Relaxed surfaces of SrNaSc2Zn6 (R3m)

Miller indices refer to the conventional cell with roughly a = 4.4 Å, c = 39.5 Å. A slab's termination, or an adsorbate's site, needn't be the most stable one. Unless it was free, the lattice is the bulk crystal's, which may come from another functional.

A (0001) slab (1 Na, 2 Sc, 1 Sr and 6 Zn atoms), relaxed in r2SCAN+rVV10 with the first 4 atoms held:
10
Lattice="4.3553 0 0 -2.1776 3.7718 0 0 0 25.4808" pbc="T T F"
Sc 0 0 11.029
Zn 2.178 1.257 12.639
Zn 0 2.515 12.639
Sc 0 0 14.218
Na 0 0 7.775
Zn 2.178 1.257 9.668
Zn 0 2.515 9.668
Zn 2.178 1.257 15.585
Zn 0 2.515 15.584
Sr 0 0 17.746

A (11-20) slab (5 Na, 10 Sc, 5 Sr and 30 Zn atoms), relaxed in r2SCAN+rVV10:
50
Lattice="7.5436 0 0 2.5145 13.4307 0 0 0 24.1105" pbc="T T F"
Sr 7.458 4.932 7.493
Zn 4.959 2.675 7.617
Zn 2.48 2.772 7.643
Zn 5.028 0.002 7.709
Zn 2.475 0.141 7.668
Na 2.529 8.573 7.72
Zn 5.125 11.047 7.719
Sc 7.509 1.516 7.775
Zn 7.571 10.846 7.764
Sc 2.531 11.967 7.865
Na 6.346 8.484 9.615
Sr 3.722 5.129 9.721
Zn 3.837 10.421 9.846
Zn 1.267 0.018 9.914
Zn 6.286 0.016 9.92
Sc 3.747 1.6 9.927
Zn 1.214 2.974 9.865
Zn 6.251 2.979 9.863
Zn 8.854 10.383 9.874
Sc 6.324 11.817 10.173
Zn 2.494 0.127 12.055
Zn 5.051 0.149 12.055
Sc 7.529 1.599 12.055
Zn 5.004 3.044 12.055
Zn 2.473 3.078 12.055
Sr 7.472 5.249 12.055
Na 2.615 8.376 12.055
Zn 7.604 10.145 12.055
Zn 5.063 10.166 12.055
Sc 2.55 11.747 12.055
Sc 6.324 11.817 13.938
Zn 1.267 0.018 14.196
Zn 6.286 0.016 14.191
Sc 3.747 1.6 14.183
Zn 1.214 2.974 14.245
Zn 6.251 2.979 14.248
Zn 8.854 10.383 14.237
Zn 3.837 10.421 14.265
Sr 3.722 5.129 14.389
Na 6.346 8.484 14.495
Sc 2.531 11.967 16.245
Sc 7.509 1.516 16.335
Zn 7.571 10.846 16.347
Zn 5.028 0.002 16.401
Zn 2.475 0.141 16.443
Na 2.529 8.573 16.391
Zn 5.125 11.047 16.392
Zn 4.959 2.675 16.494
Zn 2.48 2.772 16.468
Sr 7.458 4.932 16.617

A (1 1 -2 12) slab (6 Na, 12 Sc, 6 Sr and 36 Zn atoms), relaxed in r2SCAN+rVV10 with the first 36 atoms held:
60
Lattice="7.5436 0 0 2.5145 16.008 0 0 0 30.0205" pbc="T T F"
Zn 5.029 4.276 11.988
Zn 7.544 4.267 11.982
Zn 1.257 0.624 12.214
Zn 3.772 0.623 12.214
Zn 7.544 12.948 12.421
Zn 2.515 12.951 12.423
Sc 6.286 1.948 13.074
Sr 2.515 6.123 13.185
Na 8.801 10.118 13.181
Sc 5.029 14.096 13.165
Zn 1.257 3.091 13.815
Zn 3.772 3.083 13.809
Zn 2.515 15.446 14.041
Zn 7.544 15.447 14.041
Zn 3.772 11.763 14.248
Zn 6.286 11.766 14.25
Sc 2.515 0.763 14.901
Sr 6.286 4.938 15.012
Na 5.029 8.933 15.008
Sc 8.801 12.911 14.992
Zn 5.029 1.906 15.642
Zn 7.544 1.898 15.636
Zn 3.772 14.262 15.869
Zn 6.286 14.262 15.868
Zn 2.515 10.581 16.077
Zn 7.544 10.578 16.075
Sc 8.801 15.586 16.728
Sr 2.515 3.753 16.839
Na 1.257 7.748 16.835
Sc 5.029 11.726 16.819
Zn 1.257 0.722 17.469
Zn 3.772 0.713 17.463
Zn 2.515 13.077 17.695
Zn 7.544 13.077 17.696
Zn 3.772 9.393 17.902
Zn 6.286 9.396 17.904
Na 5.028 14.025 7.776
Zn 2.498 15.817 8.998
Zn 7.559 15.81 8.995
Na 8.801 12.759 9.501
Sc 2.516 0.662 9.667
Zn 4.997 1.994 10.42
Zn 7.578 1.995 10.423
Zn 3.766 14.239 10.584
Zn 6.289 14.235 10.584
Sc 2.514 3.147 11.297
Na 5.017 11.348 11.38
Sc 8.799 15.295 11.469
Sc 5.028 14.36 18.468
Sc 8.803 10.574 18.601
Sr 6.296 2.449 18.75
Zn 2.517 15.414 19.299
Zn 7.542 15.413 19.298
Zn 3.743 11.738 19.498
Zn 6.317 11.735 19.497
Sc 8.802 13.004 20.273
Sr 2.518 1.072 20.583
Zn 3.785 13.927 21.01
Zn 6.274 13.924 21.01
Sr 8.801 15.624 22.33

A (11-29) slab (6 Na, 12 Sc, 6 Sr and 36 Zn atoms), relaxed in r2SCAN+rVV10 with the first 28 atoms held:
60
Lattice="7.5436 0 0 -1.2573 14.9352 0 0 0 29.6008" pbc="T T F"
Sr 2.515 11.008 12.109
Zn 0 1.804 12.476
Zn 5.029 1.801 12.474
Sc 6.286 6.851 12.509
Sc 2.515 3.03 13.072
Zn 1.257 8.076 13.105
Zn 3.772 8.067 13.101
Na 5.029 14.02 13.575
Zn 0 4.478 13.777
Zn 5.029 4.479 13.777
Sr 6.286 10.055 14.068
Zn 1.257 0.848 14.433
Zn 3.772 0.851 14.434
Sc 2.515 5.898 14.467
Sc 6.286 2.078 15.031
Zn 0 7.114 15.059
Zn 5.029 7.124 15.063
Na 1.257 13.067 15.533
Zn 1.257 3.526 15.735
Zn 3.772 3.526 15.735
Sr 2.515 9.102 16.026
Sc 6.286 4.946 16.426
Zn 3.772 14.831 16.391
Zn 6.286 14.834 16.392
Sc 2.515 1.125 16.989
Zn 1.257 6.171 17.022
Zn 3.772 6.162 17.017
Na 5.029 12.115 17.491
Na 2.513 2.243 7.735
Zn -0.014 4.16 8.718
Zn 5.043 4.156 8.715
Sc 2.518 5.113 9.305
Na 6.274 1.162 9.646
Zn 0.036 6.511 9.857
Zn 4.997 6.515 9.856
Zn 1.251 2.831 10.499
Zn 3.774 2.828 10.499
Sc 2.517 7.789 10.588
Zn -0.014 8.925 11.023
Zn 5.045 8.936 11.034
Sc 6.284 4.01 11.23
Na 2.482 0.09 11.628
Zn 1.254 5.457 11.853
Zn 3.777 5.468 11.858
Zn -0.001 2.547 17.651
Zn 5.028 2.551 17.653
Sr 6.28 8.084 18.046
Sc 2.513 3.954 18.31
Zn 0.014 14.079 18.502
Zn 2.501 14.068 18.491
Sc 6.284 0.263 18.907
Zn 0.004 5.141 19.002
Zn 5.026 5.131 18.998
Zn 1.223 1.545 19.674
Zn 3.804 1.541 19.673
Sr 2.525 6.956 20.053
Sc 6.287 2.884 20.248
Zn 1.273 3.897 20.89
Zn 3.758 3.892 20.891
Sr 6.287 5.723 21.983

A (11-23) slab (5 Na, 10 Sc, 5 Sr and 30 Zn atoms), relaxed in r2SCAN+rVV10 with the first 18 atoms held:
50
Lattice="7.5436 0 0 -1.2573 13.6061 0 0 0 25.6117" pbc="T T F"
Sc 0 0.188 10.893
Zn 2.515 1.533 11.111
Zn 5.029 1.522 11.109
Sr 0 3.705 11.463
Na 2.515 7.011 11.999
Zn 5.029 8.947 12.313
Zn 0 8.95 12.314
Sc 2.515 10.297 12.532
Zn 0 11.886 12.79
Zn 5.029 11.887 12.79
Sc 2.515 13.445 13.042
Zn 1.257 1.174 13.259
Zn 6.286 1.184 13.26
Sr 3.772 3.356 13.613
Na 6.286 6.663 14.149
Zn 1.257 8.599 14.463
Zn 3.772 8.602 14.463
Sc 6.286 9.949 14.681
Na 2.421 7.835 7.792
Zn -0.026 10.11 8.058
Zn 5.037 10.067 8.064
Sc 2.514 11.157 8.348
Zn 0.032 12.672 8.454
Zn 5 12.655 8.455
Sc 3.775 0.483 8.791
Zn 1.243 1.702 8.866
Zn 6.303 1.706 8.869
Sr 3.762 3.916 9.188
Na 6.263 7.44 9.788
Zn 3.763 9.331 10.138
Zn 1.242 9.35 10.142
Sc 6.277 10.678 10.501
Zn 1.25 12.256 10.665
Zn 3.776 12.264 10.668
Zn 1.253 11.546 14.915
Zn 3.773 11.537 14.914
Sc 6.278 13.072 15.14
Zn 2.505 0.786 15.432
Zn 5.024 0.802 15.436
Sr -0.002 2.919 15.88
Na 2.579 6.326 16.222
Zn -0.003 8.516 16.686
Zn 5.041 8.548 16.705
Sc 2.513 9.723 16.744
Zn 0.029 11.171 17.127
Zn 4.998 11.191 17.13
Sc 2.512 12.638 17.297
Zn 1.23 0.184 17.605
Zn 6.292 0.214 17.6
Sr 3.73 2.375 18.006

A (11-26) slab (5 Na, 10 Sc, 5 Sr and 30 Zn atoms), relaxed in r2SCAN+rVV10 with the first 22 atoms held:
50
Lattice="7.5436 0 0 2.5145 14.1192 0 0 0 26.7953" pbc="T T F"
Zn 3.772 9.439 11.295
Zn 8.801 9.44 11.295
Na 2.515 4.07 11.843
Sc 6.286 10.941 11.782
Zn 3.772 12.227 12.199
Zn 8.801 12.237 12.202
Zn 5.029 5.935 12.448
Zn 7.544 5.938 12.449
Sr 3.772 0.211 12.881
Sc 2.515 7.236 12.87
Zn 5.029 8.768 13.366
Zn 7.544 8.767 13.366
Na 6.286 3.398 13.914
Sc 2.515 10.27 13.853
Zn 5.029 11.566 14.274
Zn 7.544 11.556 14.27
Zn 1.257 5.263 14.519
Zn 3.772 5.266 14.52
Sc 6.286 6.564 14.941
Sr 2.515 13.659 14.952
Zn 3.772 8.096 15.438
Zn 8.801 8.096 15.438
Na 2.499 5.541 7.803
Zn 5.045 7.711 8.414
Zn 7.528 7.695 8.415
Sc 2.512 8.724 8.837
Zn 5 10.203 9.192
Zn 7.571 10.193 9.191
Sc 2.513 11.554 9.749
Na 6.257 4.863 9.762
Zn 7.526 12.741 10
Zn 5.041 12.759 10.016
Zn 1.253 6.648 10.354
Zn 3.771 6.671 10.361
Sr 7.529 0.783 10.665
Sc 6.286 7.922 10.92
Na 2.571 2.763 15.934
Sc 6.286 9.578 15.871
Zn 3.771 10.851 16.371
Zn 8.799 10.865 16.377
Zn 7.537 4.833 16.704
Zn 5.038 4.866 16.731
Sc 2.509 6.02 16.951
Sr 6.279 12.852 17.112
Zn 4.996 7.398 17.562
Zn 7.566 7.39 17.555
Sc 2.511 8.808 17.948
Zn 5.044 9.916 18.419
Zn 7.526 9.92 18.419
Sr 2.522 11.93 19.188

A (1 2 -3 17) slab (9 Na, 18 Sc, 9 Sr and 54 Zn atoms), relaxed in r2SCAN+rVV10 with the first 44 atoms held:
90
Lattice="11.523 0 0 4.1153 15.673 0 0 0 29.1474" pbc="T T F"
Zn 4.115 14.366 11.97
Zn 5.761 5.477 12.169
Zn 4.115 1.977 12.282
Sc 10.7 3.82 12.281
Zn 8.231 5.223 12.571
Na 13.992 11.703 12.587
Zn 9.054 13.873 12.783
Sr 3.292 7.608 12.896
Zn 9.054 1.487 13.096
Sc 6.585 15.29 13.081
Zn 11.523 13.631 13.192
Zn 1.646 4.742 13.391
Zn 11.523 1.242 13.503
Sc 6.585 3.085 13.503
Zn 4.115 4.488 13.792
Na 9.877 10.968 13.808
Zn 4.938 13.139 14.004
Sr 10.7 6.873 14.118
Zn 4.938 0.752 14.318
Sc 13.992 14.555 14.302
Zn 7.408 12.896 14.413
Zn 9.054 4.008 14.612
Zn 7.408 0.507 14.725
Sc 2.469 2.35 14.724
Zn 11.523 3.754 15.014
Na 5.761 10.234 15.03
Zn 12.346 12.404 15.226
Sr 6.585 6.138 15.339
Zn 0.823 0.017 15.539
Sc 9.877 13.821 15.524
Zn 3.292 12.162 15.635
Zn 4.938 3.273 15.834
Sc 9.877 1.615 15.946
Zn 7.408 15.445 15.946
Zn 7.408 3.019 16.236
Na 13.169 9.499 16.251
Zn 8.231 11.669 16.448
Sr 2.469 5.403 16.561
Sc 5.761 13.086 16.745
Zn 12.346 14.956 16.761
Zn 10.7 11.427 16.857
Zn 0.823 2.538 17.055
Sc 5.761 0.88 17.168
Zn 14.815 14.71 17.168
Na 7.416 14.963 7.758
Zn 9.785 1.646 8.249
Zn 0.817 1.483 8.478
Na 14.818 14.172 8.882
Zn 5.812 0.868 9.306
Zn 8.192 0.328 9.65
Sc 3.305 2 9.559
Zn 10.059 3.776 9.653
Zn 1.037 3.668 9.82
Na 10.656 13.29 10.164
Zn 5.751 15.455 10.303
Sc 10.682 1.094 10.728
Zn 5.734 3.119 10.676
Zn 8.232 15.196 10.727
Zn 9.972 6.1 10.938
Zn 8.194 2.739 11.08
Sc 3.37 4.598 11.105
Zn 12.42 5.889 11.213
Sr 7.348 7.996 11.264
Na 6.565 12.443 11.393
Zn 13.17 14.586 11.561
Sc 6.59 0.349 11.942
Zn 1.642 2.262 11.892
Na 9.076 8.813 17.241
Zn 3.288 2.356 17.52
Sr 9.898 4.657 17.811
Zn 4.109 11.19 17.883
Sc 13.082 12.418 17.922
Zn 8.24 14.211 17.949
Zn 6.601 10.895 18.242
Sc 1.661 0.148 18.288
Zn 8.225 1.858 18.311
Zn 10.72 13.932 18.412
Zn 10.673 1.517 18.689
Sr 5.76 3.866 19.04
Sc 9.186 11.724 19.067
Zn 4.046 13.447 19.256
Zn 4.105 1.003 19.5
Sc 13.025 15.048 19.545
Zn 6.739 13.062 19.666
Zn 6.589 0.836 19.95
Sr 1.617 2.89 20.337
Zn 15.545 15.666 20.584
Sc 9.184 14.416 20.66
Zn 6.482 15.245 20.872
Sr 9.011 2.086 21.517

A (2 1 -3 16) slab (9 Na, 18 Sc, 9 Sr and 54 Zn atoms), relaxed in r2SCAN+rVV10 with the first 43 atoms held:
90
Lattice="11.523 0 0 4.9384 15.4334 0 0 0 29.0504" pbc="T T F"
Sc 3.292 2.799 11.937
Zn 8.231 4.444 12.098
Zn 7.408 13.097 12.114
Zn 0.823 1.191 12.301
Sc 12.346 14.755 12.267
Zn 9.877 13.334 12.526
Sr 6.585 7.304 12.662
Na 4.938 11.156 12.666
Zn 1.646 4.921 12.919
Zn 5.761 1.659 13.128
Sc 10.7 3.501 13.177
Zn 4.115 5.146 13.338
Zn 14.815 13.799 13.354
Sc 3.292 0.024 13.508
Zn 8.231 1.893 13.542
Zn 5.761 14.036 13.766
Sr 13.992 8.007 13.903
Na 12.346 11.858 13.907
Zn 9.054 5.623 14.16
Zn 1.646 2.362 14.368
Sc 6.585 4.204 14.418
Zn 11.523 5.848 14.579
Zn 10.7 14.501 14.595
Sc 10.7 0.726 14.748
Zn 4.115 2.595 14.782
Zn 13.169 14.738 15.007
Sr 9.877 8.709 15.144
Na 8.231 12.561 15.147
Zn 4.938 6.326 15.401
Zn 9.054 3.064 15.609
Sc 2.469 4.906 15.658
Zn 7.408 6.551 15.819
Zn 6.585 15.203 15.836
Sc 6.585 1.428 15.989
Zn 11.523 3.298 16.023
Zn 4.115 0.007 16.247
Sr 5.761 9.411 16.384
Na 15.638 13.263 16.388
Zn 12.346 7.028 16.641
Zn 4.938 3.766 16.85
Sc 9.877 5.608 16.899
Zn 9.054 0.472 17.076
Zn 3.292 7.253 17.06
Sr 11.567 4.109 7.618
Zn 6.683 1.61 8.193
Sc 3.984 0.758 8.387
Zn 9.145 1.997 8.497
Sr 7.448 4.91 8.838
Zn 2.464 2.827 9.157
Zn 11.365 14.824 9.336
Sc 11.666 1.352 9.522
Zn 4.95 2.988 9.606
Zn 14.062 15.174 9.768
Sc 8.919 13.456 9.911
Sr 3.315 5.831 10.149
Zn 9.906 3.469 10.434
Zn 2.45 0.215 10.624
Zn 11.511 12.624 10.695
Sc 7.394 2.091 10.793
Zn 12.352 3.815 10.814
Zn 4.929 0.481 11.092
Zn 14.002 12.881 11.091
Sc 5.031 14.11 11.073
Sr 10.67 6.594 11.389
Zn 5.768 4.272 11.63
Na 9.072 10.511 11.696
Zn 9.879 0.929 11.898
Sc 2.465 2.132 17.146
Zn 7.412 4.048 17.242
Zn 11.523 0.688 17.483
Na 11.539 13.959 17.604
Zn 8.162 7.651 18.016
Sr 13.228 9.747 18.037
Zn 12.385 4.499 18.07
Sc 5.687 6.354 18.093
Zn 4.936 1.268 18.338
Zn 10.616 7.82 18.334
Sc 9.894 2.84 18.379
Zn 3.322 4.865 18.484
Zn 7.415 1.516 18.769
Na 7.422 14.779 18.846
Zn 0.863 2.046 19.437
Zn 8.019 5.392 19.353
Zn 10.517 5.466 19.536
Sc 5.751 3.716 19.571
Zn 3.245 2.576 19.795
Na 9.869 0.151 20.12
Zn 8.234 3.163 20.639
Zn 10.783 3.294 20.882
Na 5.747 0.964 21.307

A (12-32) slab (8 Na, 16 Sc, 8 Sr and 48 Zn atoms), relaxed in r2SCAN+rVV10 with the first 30 atoms held:
80
Lattice="11.523 0 0 -4.9384 13.4642 0 0 0 26.6229" pbc="T T F"
Zn 9.054 2.521 11.339
Zn 6.585 10.051 11.396
Zn 6.585 13.018 11.606
Na -2.469 8.058 11.731
Zn 0 2.477 11.813
Sc -2.469 11.378 11.966
Sc 2.469 1.095 12.191
Zn 0 9.981 12.344
Sr 2.469 4.649 12.443
Zn 0 12.951 12.554
Zn 4.938 2.421 12.761
Zn 2.469 9.95 12.818
Zn 2.469 12.917 13.028
Zn 7.408 2.377 13.235
Na 4.938 7.957 13.153
Sc 4.938 11.278 13.388
Sc 9.877 0.995 13.613
Zn 7.408 9.88 13.766
Sr -1.646 4.549 13.865
Zn -4.115 12.85 13.976
Zn 0.823 2.32 14.183
Zn -1.646 9.85 14.24
Zn -1.646 12.817 14.45
Na 0.823 7.857 14.575
Zn 3.292 2.276 14.657
Sc 0.823 11.177 14.81
Sc 5.761 0.894 15.035
Zn 3.292 9.779 15.188
Sr 5.761 4.448 15.287
Zn 3.292 12.75 15.398
Sc -1.815 11.636 7.96
Sc 3.181 1.325 8.103
Zn 0.869 10.8 8.09
Sr 3.428 4.828 8.198
Zn 0.71 13.311 8.208
Zn 5.741 2.45 8.404
Zn 3.342 10.756 8.55
Zn 3.387 13.282 8.688
Zn 8.215 2.414 8.9
Na 5.671 8.289 8.979
Sc 5.93 11.641 9.183
Sc 10.779 1.287 9.389
Sr -0.88 4.791 9.49
Zn -3.302 10.034 9.542
Zn -3.324 13.194 9.691
Zn 1.6 2.728 9.84
Zn -0.803 10.099 9.968
Na 1.755 8.209 10.22
Zn -0.843 13.105 10.23
Zn 4.099 2.541 10.405
Sc 1.601 11.495 10.655
Sc 6.566 1.154 10.802
Sr 6.605 4.691 10.923
Zn 4.129 10.185 10.9
Zn 4.119 13.048 11.121
Zn 8.219 2.26 15.613
Zn 5.757 9.781 15.735
Zn 5.747 12.706 15.868
Na 8.264 7.741 16.041
Zn 10.675 2.165 16.092
Sc -3.275 11.07 16.086
Sc 1.618 0.747 16.402
Zn -0.751 9.755 16.626
Zn -0.826 12.609 16.821
Sr 1.675 4.229 16.887
Zn 4.112 1.916 17.093
Zn 1.648 9.813 17.135
Zn 1.633 12.62 17.331
Na 4.128 7.729 17.388
Zn 6.515 1.994 17.552
Sc 4.05 11.107 17.597
Sc 8.93 0.682 17.822
Sr 8.964 4.136 18.247
Zn 6.625 10.219 18.176
Zn -2.437 9.685 18.366
Zn 6.307 12.725 18.38
Zn -0.129 1.828 18.5
Zn -2.763 12.308 18.469
Na 0.066 7.776 18.716
Zn 2.346 1.434 18.844

A (21-31) slab (8 Na, 16 Sc, 8 Sr and 48 Zn atoms), relaxed in r2SCAN+rVV10 with the first 30 atoms held:
80
Lattice="11.523 0 0 2.4692 13.4391 0 0 0 26.6014" pbc="T T F"
Zn 3.292 10.574 11.234
Sr 3.292 5.263 11.421
Sc 3.292 1.702 11.547
Sc 5.761 11.954 11.66
Na 5.761 8.628 11.778
Zn 5.761 3.081 11.974
Zn 5.761 0.141 12.078
Zn 8.231 10.604 12.183
Zn 8.231 3.087 12.449
Zn 8.231 0.158 12.553
Zn 10.7 10.624 12.658
Sr 10.7 5.313 12.846
Sc 10.7 1.753 12.972
Sc 13.169 12.004 13.085
Na 1.646 8.678 13.203
Zn 1.646 3.131 13.399
Zn 1.646 0.192 13.503
Zn 4.115 10.655 13.608
Zn 4.115 3.137 13.874
Zn 4.115 0.208 13.978
Zn 6.585 10.675 14.083
Sr 6.585 5.364 14.271
Sc 6.585 1.803 14.397
Sc 9.054 12.055 14.51
Na 9.054 8.728 14.627
Zn 9.054 3.181 14.824
Zn 9.054 0.242 14.928
Zn 11.523 10.705 15.033
Zn 11.523 3.188 15.299
Zn 11.523 0.258 15.402
Zn 6.681 2.485 7.768
Zn 9.019 10.736 8.023
Zn 9.296 13.334 8.037
Zn 9.16 2.718 8.107
Zn 9.301 0.125 8.177
Zn 11.531 11.019 8.268
Sr 11.59 5.003 8.439
Sc 11.615 1.575 8.761
Sc 2.527 11.995 8.906
Na 2.431 8.585 9.021
Zn 2.519 2.874 9.067
Zn 2.46 0.073 9.194
Zn 4.98 10.765 9.285
Zn 4.92 2.809 9.532
Zn 4.919 0.022 9.712
Sr 7.352 5.131 9.828
Zn 7.364 10.58 9.818
Sc 7.425 1.622 10.176
Na 9.94 8.564 10.318
Sc 9.855 11.89 10.337
Zn 9.887 3.035 10.53
Zn 9.888 0.09 10.671
Zn 12.35 10.59 10.703
Zn 0.826 3.058 11.022
Zn 0.83 0.142 11.173
Zn 2.462 10.817 15.542
Sc 2.486 1.821 15.783
Sr 2.422 5.348 15.772
Sc 4.977 12.144 15.822
Na 4.872 8.83 16.138
Zn 4.944 3.22 16.231
Zn 4.953 0.292 16.303
Zn 7.399 10.754 16.428
Zn 7.441 0.368 16.846
Zn 7.437 3.326 16.798
Zn 9.907 10.597 16.927
Sc 9.787 1.891 17.202
Sr 9.894 5.372 17.247
Sc 12.188 12.218 17.293
Na 12.432 8.881 17.458
Zn 0.82 3.011 17.732
Zn 0.711 0.427 17.851
Zn 3.285 11.346 17.91
Zn 3.292 2.994 18.23
Zn 3.381 0.366 18.318
Zn 5.773 11.253 18.365
Sc 5.849 1.893 18.484
Sr 5.578 5.402 18.514
Na 7.995 8.759 18.505
Sc 8.415 12.203 18.512

A (1 2 -3 14) slab (9 Na, 18 Sc, 9 Sr and 54 Zn atoms), relaxed in r2SCAN+rVV10 with the first 39 atoms held:
90
Lattice="11.523 0 0 0 14.9881 0 0 0 28.8168" pbc="T T F"
Zn 8.231 1.797 11.978
Zn 0.823 5.095 12.021
Zn 4.938 8.355 12.045
Sr 0 10.758 12.175
Zn 1.646 1.372 12.829
Na 6.585 14.181 12.81
Zn 5.761 4.674 12.873
Zn 9.877 7.942 12.901
Sc 10.7 2.809 13.01
Sc 3.292 6.299 13.148
Zn 4.115 1.164 13.256
Zn 8.231 4.463 13.299
Zn 0.823 7.722 13.322
Sr 7.408 10.125 13.452
Zn 9.054 0.74 14.106
Na 2.469 13.549 14.087
Zn 1.646 4.041 14.15
Zn 5.761 7.309 14.179
Sc 6.585 2.176 14.287
Sc 10.7 5.667 14.425
Zn 0 0.532 14.533
Zn 4.115 3.83 14.576
Zn 8.231 7.089 14.6
Sr 3.292 9.492 14.73
Zn 4.938 0.107 15.384
Zn 9.054 3.408 15.428
Na 9.877 12.916 15.365
Zn 1.646 6.677 15.456
Sc 2.469 1.543 15.565
Sc 6.585 5.034 15.703
Zn 7.408 14.887 15.811
Zn 0 3.197 15.854
Zn 4.115 6.456 15.877
Sr 10.7 8.859 16.007
Na 5.761 12.283 16.642
Zn 4.938 2.775 16.705
Zn 9.054 6.044 16.733
Zn 0.823 14.462 16.661
Sc 9.877 0.91 16.842
Na 0.037 1.995 7.745
Zn 6.508 4.49 8.049
Zn 9.055 4.229 8.268
Na 7.37 1.32 8.933
Zn 2.519 3.727 9.143
Sc 0.013 4.87 9.301
Zn 6.78 6.709 9.323
Zn 9.265 6.535 9.425
Zn 4.906 3.26 9.535
Zn 9.87 2.724 10.228
Na 3.266 0.5 10.314
Zn 2.441 6.089 10.322
Zn 6.677 9.093 10.396
Sc 7.402 4.094 10.545
Sr 4.061 11.016 10.5
Sc 0.063 7.589 10.635
Zn 9.111 8.856 10.623
Zn 0.831 2.511 10.675
Zn 4.903 5.765 10.772
Na 10.697 14.87 11.512
Zn 5.762 1.995 11.557
Zn 9.879 5.34 11.612
Zn 2.477 8.549 11.552
Sc 3.297 3.447 11.812
Sc 7.418 6.897 11.97
Sc 2.47 4.415 16.974
Zn 3.322 14.166 17.036
Zn 7.406 2.533 17.121
Zn 11.518 5.88 17.199
Sr 6.596 8.216 17.32
Na 1.623 11.662 17.671
Zn 0.835 2.141 17.95
Zn 4.933 5.474 18.046
Sc 5.656 0.332 18.065
Zn 8.219 14.106 18.133
Sc 9.89 3.758 18.156
Zn 3.315 1.906 18.426
Zn 7.384 5.171 18.453
Zn 10.718 13.853 18.527
Sr 2.452 7.558 18.588
Sc 1.814 14.726 19.225
Zn 8.167 1.471 19.317
Zn 0.817 4.71 19.291
Sc 5.625 3.09 19.471
Zn 10.874 1.124 19.76
Zn 3.299 4.584 19.753
Sr 9.863 6.675 19.966
Zn 8.145 3.795 20.457
Sc 1.784 2.549 20.634
Zn 10.606 3.401 20.777
Sr 5.719 5.945 21.223

A (2 1 -3 19) slab (9 Na, 18 Sc, 9 Sr and 54 Zn atoms), relaxed in r2SCAN+rVV10 with the first 48 atoms held:
90
Lattice="11.523 0 0 0.8231 16.1834 0 0 0 29.3059" pbc="T T F"
Zn 9.877 1.08 12.146
Sc 3.292 2.921 12.054
Zn 8.231 4.573 12.089
Na 4.938 11.309 12.141
Sr 6.585 7.468 12.432
Zn 0.823 1.345 12.541
Zn 3.292 13.997 12.624
Sc 8.231 15.662 12.65
Zn 1.646 5.112 12.871
Zn 5.761 14.265 13.017
Sc 10.7 3.716 13.237
Zn 5.761 1.875 13.329
Zn 4.115 5.368 13.272
Na 0.823 12.104 13.324
Sr 2.469 8.264 13.616
Zn 8.231 2.14 13.724
Sc 3.292 0.274 13.833
Zn 10.7 14.792 13.808
Zn 9.054 5.907 14.055
Zn 1.646 15.06 14.2
Sc 6.585 4.511 14.42
Zn 1.646 2.671 14.512
Zn 11.523 6.163 14.455
Na 8.231 12.899 14.507
Sr 9.877 9.059 14.799
Zn 4.115 2.936 14.907
Sc 10.7 1.069 15.016
Zn 6.585 15.587 14.991
Zn 4.938 6.702 15.238
Zn 9.054 15.855 15.383
Sc 2.469 5.307 15.603
Zn 7.408 6.959 15.638
Zn 9.054 3.466 15.695
Na 4.115 13.695 15.69
Sr 5.761 9.854 15.982
Zn 11.523 3.731 16.09
Zn 1.646 0.199 16.174
Sc 6.585 1.865 16.2
Zn 0.823 7.498 16.421
Zn 4.115 0.467 16.566
Sc 9.877 6.102 16.787
Zn 3.292 7.754 16.821
Zn 4.938 4.261 16.879
Na 11.523 14.49 16.873
Sr 1.646 10.65 17.165
Zn 7.408 4.526 17.273
Zn 9.054 0.995 17.357
Sc 2.469 2.66 17.383
Sr 11.567 3.915 7.653
Zn 6.679 1.45 8.409
Sc 3.983 0.623 8.668
Zn 9.142 1.857 8.688
Sr 7.443 4.774 8.795
Zn 2.462 2.742 9.276
Zn 4.947 2.934 9.718
Zn 7.253 15.511 9.72
Sc 0.143 1.295 9.753
Sr 3.314 5.814 10.042
Zn 9.947 15.892 10.125
Sc 4.802 14.206 10.395
Zn 9.902 3.473 10.503
Zn 2.448 0.252 10.943
Zn 0.83 3.84 10.863
Sc 7.39 2.129 10.97
Sr 10.688 6.637 11.204
Zn 7.386 13.414 11.239
Zn 4.93 0.554 11.385
Sc 0.914 14.934 11.509
Zn 5.768 4.369 11.636
Zn 9.879 13.708 11.616
Zn 11.522 1.244 17.759
Zn 8.176 8.197 17.781
Sc 5.699 6.904 17.921
Zn 0.857 5.099 18.035
Zn 10.643 8.491 17.964
Na 7.404 15.318 18.034
Zn 3.319 5.456 18.434
Sc 9.897 3.463 18.475
Zn 4.94 1.861 18.571
Zn 7.419 2.148 18.969
Na 3.291 16.17 19.21
Zn 8.017 6.037 19.267
Zn 10.512 6.213 19.395
Zn 0.85 2.759 19.631
Sc 5.732 4.398 19.61
Zn 3.248 3.248 19.972
Na 9.879 0.972 20.458
Zn 8.221 3.916 20.711
Zn 10.763 4.163 20.927
Na 5.758 1.795 21.555
